Relaxed surfaces of NbPdB (Pnma)

Miller indices refer to the conventional cell with roughly a = 6.2 Å, b = 3.4 Å, c = 7.3 Å. A slab's termination, or an adsorbate's site, needn't be the most stable one. Unless it was free, the lattice is the bulk crystal's, which may come from another functional.

A (101) slab (8 B, 8 Nb and 8 Pd atoms), relaxed in RPBE:
24
Lattice="3.4377 0 0 0 9.5388 0 0 0 23.3048" pbc="T T F"
Pd 0.859 1.469 7.391
Pd 0.859 5.692 7.844
B 2.578 7.174 7.887
Nb 2.578 3.432 8.379
Nb 0.859 8.519 8.509
B 2.578 1.009 8.752
B 0.859 4.317 9.686
Nb 2.578 6.323 9.976
Nb 0.859 1.863 10.312
Pd 2.578 9.191 10.639
B 0.859 7.74 10.997
Pd 2.578 3.823 11.187
Pd 0.859 5.716 12.117
B 2.578 1.799 12.307
Pd 0.859 0.347 12.666
Nb 2.578 7.676 12.993
Nb 0.859 3.216 13.328
B 2.578 5.222 13.619
B 0.859 8.53 14.553
Nb 2.578 1.02 14.795
Nb 0.859 6.107 14.926
B 0.859 2.364 15.417
Pd 2.578 3.847 15.46
Pd 2.578 8.07 15.914

A (101) slab with O added as an adsorbate (16 B, 16 Nb, 1 O and 16 Pd atoms), relaxed in RPBE with the first 24 atoms held:
49
Lattice="6.8754 0 0 0 9.5388 0 0 0 23.3048" pbc="T T F"
Pd 0.859 1.469 6.141
Pd 4.297 1.469 6.141
Pd 0.859 5.692 6.594
Pd 4.297 5.692 6.594
B 2.578 7.174 6.637
B 6.016 7.174 6.637
Nb 2.578 3.432 7.129
Nb 6.016 3.432 7.129
Nb 0.859 8.519 7.259
Nb 4.297 8.519 7.259
B 2.578 1.009 7.502
B 6.016 1.009 7.502
B 0.859 4.317 8.436
B 4.297 4.317 8.436
Nb 2.578 6.323 8.726
Nb 6.016 6.323 8.726
Nb 0.859 1.863 9.062
Nb 4.297 1.863 9.062
Pd 2.578 9.191 9.389
Pd 6.016 9.191 9.389
B 0.859 7.74 9.747
B 4.297 7.74 9.747
Pd 2.578 3.823 9.937
Pd 6.016 3.823 9.937
Pd 0.892 5.715 10.866
Pd 4.265 5.715 10.865
B 6.016 1.782 11.024
B 2.578 1.818 11.076
Pd 0.87 0.336 11.402
Pd 4.287 0.336 11.402
Nb 6.016 7.66 11.726
Nb 2.578 7.658 11.786
Nb 0.814 3.225 12.098
Nb 4.343 3.225 12.098
B 6.016 5.092 12.167
B 2.578 5.228 12.432
B 0.853 8.522 13.3
B 4.303 8.522 13.3
Nb 2.578 0.989 13.535
Nb 6.016 1.037 13.471
Nb 0.667 6.008 13.715
Nb 4.489 6.008 13.714
B 0.892 2.335 14.208
B 4.264 2.335 14.208
Pd 2.578 3.798 14.18
Pd 6.016 3.591 14.462
Pd 2.579 8 14.608
Pd 6.015 8.206 14.63
O 6.017 5.85 15.048

A (101) slab with O added as an adsorbate (16 B, 16 Nb, 1 O and 16 Pd atoms), relaxed in RPBE with the first 24 atoms held:
49
Lattice="6.8754 0 0 0 9.5388 0 0 0 23.3048" pbc="T T F"
Pd 0.859 1.469 6.141
Pd 4.297 1.469 6.141
Pd 0.859 5.692 6.594
Pd 4.297 5.692 6.594
B 2.578 7.174 6.637
B 6.016 7.174 6.637
Nb 2.578 3.432 7.129
Nb 6.016 3.432 7.129
Nb 0.859 8.519 7.259
Nb 4.297 8.519 7.259
B 2.578 1.009 7.502
B 6.016 1.009 7.502
B 0.859 4.317 8.436
B 4.297 4.317 8.436
Nb 2.578 6.323 8.726
Nb 6.016 6.323 8.726
Nb 0.859 1.863 9.062
Nb 4.297 1.863 9.062
Pd 2.578 9.191 9.389
Pd 6.016 9.191 9.389
B 0.859 7.74 9.747
B 4.297 7.74 9.747
Pd 2.578 3.823 9.937
Pd 6.016 3.823 9.937
Pd 0.858 5.716 10.855
Pd 4.296 5.706 10.86
B 2.577 1.793 11.055
B 6.02 1.792 11.055
Pd 4.298 0.35 11.386
Pd 0.861 0.343 11.477
Nb 2.6 7.682 11.742
Nb 5.991 7.682 11.742
Nb 4.3 3.198 12.037
Nb 0.86 3.198 12.121
B 2.577 5.241 12.327
B 6.014 5.242 12.328
B 0.854 8.33 13.237
B 4.295 8.672 13.338
Nb 5.958 1.048 13.549
Nb 2.642 1.055 13.545
Nb 0.859 6.029 13.668
Nb 4.295 6.199 13.654
B 4.3 2.385 14.164
Pd 2.687 3.924 14.19
Pd 5.91 3.924 14.191
B 0.86 2.494 14.271
Pd 2.563 8.064 14.652
Pd 6.025 8.058 14.655
O 0.863 1.301 14.953

A (101) slab (16 B, 16 Nb and 16 Pd atoms), relaxed in RPBE with the first 24 atoms held:
48
Lattice="6.8754 0 0 0 9.5388 0 0 0 23.3048" pbc="T T F"
Pd 0.859 1.469 6.141
Pd 4.297 1.469 6.141
Pd 0.859 5.692 6.594
Pd 4.297 5.692 6.594
B 2.578 7.174 6.637
B 6.016 7.174 6.637
Nb 2.578 3.432 7.129
Nb 6.016 3.432 7.129
Nb 0.859 8.519 7.259
Nb 4.297 8.519 7.259
B 2.578 1.009 7.502
B 6.016 1.009 7.502
B 0.859 4.317 8.436
B 4.297 4.317 8.436
Nb 2.578 6.323 8.726
Nb 6.016 6.323 8.726
Nb 0.859 1.863 9.062
Nb 4.297 1.863 9.062
Pd 2.578 9.191 9.389
Pd 6.016 9.191 9.389
B 0.859 7.74 9.747
B 4.297 7.74 9.747
Pd 2.578 3.823 9.937
Pd 6.016 3.823 9.937
Pd 0.859 5.717 10.865
Pd 4.298 5.717 10.865
B 2.578 1.798 11.055
B 6.016 1.796 11.055
Pd 0.86 0.345 11.416
Pd 4.297 0.346 11.416
Nb 2.578 7.674 11.745
Nb 6.016 7.674 11.745
Nb 0.859 3.213 12.078
Nb 4.297 3.213 12.077
B 2.578 5.218 12.365
B 6.016 5.213 12.368
B 0.86 8.526 13.302
B 4.296 8.526 13.302
Nb 2.578 1.021 13.542
Nb 6.016 1.017 13.543
Nb 0.859 6.104 13.674
Nb 4.297 6.104 13.674
B 0.86 2.365 14.166
B 4.297 2.365 14.166
Pd 2.578 3.85 14.212
Pd 6.016 3.845 14.21
Pd 2.579 8.073 14.665
Pd 6.015 8.071 14.666
